Relaxed crystal structures

Ru2AlSi (P4/mmm), relaxed in r2SCAN:
{"group": "P4/mmm", "cell": {"a": 2.934, "c": 5.906}, "sites": [["Ru", "2g", 0, 0, 0.2628], ["Al", "1c", 0.5, 0.5, 0], ["Si", "1d", 0.5, 0.5, 0.5]]}

Li2RuAl (Fm-3m), relaxed in r2SCAN:
{"group": "Fm-3m", "cell": {"a": 5.851}, "sites": [["Ru", "4a", 0, 0, 0], ["Al", "4b", 0.5, 0.5, 0.5], ["Li", "8c", 0.25, 0.25, 0.25]]}

RuZnAl2 (Fm-3m), relaxed in r2SCAN:
{"group": "Fm-3m", "cell": {"a": 6.032}, "sites": [["Ru", "4a", 0, 0, 0], ["Zn", "4b", 0.5, 0.5, 0.5], ["Al", "8c", 0.25, 0.25, 0.25]]}

LiRuAl2 (P4/mmm), relaxed in r2SCAN:
{"group": "P4/mmm", "cell": {"a": 3.082, "c": 5.874}, "sites": [["Ru", "1a", 0, 0, 0], ["Li", "1b", 0, 0, 0.5], ["Al", "2h", 0.5, 0.5, 0.2312]]}

LiRuAlSi (P4mm), relaxed in r2SCAN:
{"group": "P4mm", "cell": {"a": 3.02, "c": 5.658}, "sites": [["Ru", "1a", 0, 0, 0], ["Li", "1a", 0, 0, 0.5309], ["Al", "1b", 0.5, 0.5, 0.2667], ["Si", "1b", 0.5, 0.5, 0.7715]]}

RuAuAl2 (P4/mmm), relaxed in r2SCAN:
{"group": "P4/mmm", "cell": {"a": 3.134, "c": 5.857}, "sites": [["Ru", "1a", 0, 0, 0], ["Au", "1b", 0, 0, 0.5], ["Al", "2h", 0.5, 0.5, 0.2295]]}

RuCuAl2 (P4/mmm), relaxed in r2SCAN:
{"group": "P4/mmm", "cell": {"a": 3.042, "c": 5.673}, "sites": [["Ru", "1a", 0, 0, 0], ["Cu", "1b", 0, 0, 0.5], ["Al", "2h", 0.5, 0.5, 0.2423]]}

LiRuAl2 (P4/mmm), relaxed in PBEsol:
{"group": "P4/mmm", "cell": {"a": 3.07, "c": 5.87}, "sites": [["Ru", "1a", 0, 0, 0], ["Li", "1b", 0, 0, 0.5], ["Al", "2h", 0.5, 0.5, 0.2321]]}
